Computed properties of TlAlPo2 (I4/mcm)

The starting structure is a guess, made by putting other elements into another crystal's structure, with its cell estimated from like compounds, by learned potentials and a fit to DFT's volumes.

How was it computed?
Structure relaxed by HSE06 in the program VASP. Also run on that structure: SCAN+rVV10 (VASP). Relaxed separately: r2SCAN (VASP) and the machine-learned potential PET-MAD-S 1.6.

Computing times, on virtual CPUs of a shared Intel Xeon server
Method | k-points | One run
HSE06 (VASP) | 3×3×3 | 8 min on 8 CPUs
r2SCAN (VASP) | 4×4×4 | 3.9 min on 1 CPU
SCAN+rVV10 (VASP) | 4×4×4 | 5.2 min on 1 CPU
sX-LDA (VASP) | 3×3×3 | 5.7 min on 16 CPUs
PET-MAD-S 1.6 | n/a | under 1 s on 1 CPU
One run is the wall time to compute the 8-atom cell from scratch, at fixed geometry with those k-points, plus any analysis of its bands, orbitals and charges, which differs between methods. Semilocal runs correct the energies, forces and stresses of HSE06 (VASP) for a coarse k-mesh, and a single run's time leaves them out.

Spin-orbit coupling is left out of the properties listed below, though the crystal holds Tl. Spin-orbit coupling splits the 6p bands of Po by 2 eV or more, so the gaps, masses and densities of states of a method without it are rough. SCAN+rVV10 is the meta-GGA SCAN with nonlocal correlation for dispersion forces. SCAN+rVV10 typically makes a semiconductor's gap 0.8 eV too narrow. The HSE06 k-mesh is coarse, which can put its gap about 0.05 eV off.

Where are the atoms?
Tetragonal, I4/mcm (No. 140), with a = 8.785 Å, c = 6.998 Å
Al 4b (0, 1/2, 1/4)
Tl 4a (0, 0, 1/4)
Po 8h (0.330, 0.170, 0)

Al has 4 Po at 2.74 Å.

What does the calculation predict?
Band gap (eV): HSE06 gives 0.69, r2SCAN gives 0.62, SCAN+rVV10 gives 0.44
Formation energy (eV/atom): HSE06 gives −0.395, r2SCAN gives −0.372, PET-MAD-S 1.6 gives −0.368
Volume per atom (Å³): HSE06 gives 33.76, r2SCAN gives 33.99, PET-MAD-S 1.6 gives 34.73
Bulk modulus (GPa): PET-MAD-S 1.6 gives 23
Harmonic-mean electron mass (m_e): r2SCAN gives 0.321, SCAN+rVV10 gives 0.288
Harmonic-mean hole mass (m_e): r2SCAN gives 0.50, SCAN+rVV10 gives 0.49
Shear modulus (GPa): PET-MAD-S 1.6 gives 11

In HSE06 the gap is direct. PBEsol in the program VASP disagrees on the band gap, giving 0.03 eV.

What is known of its stability?
At 0 K, PBEsol in the program VASP finds no imaginary vibration at the zone centre.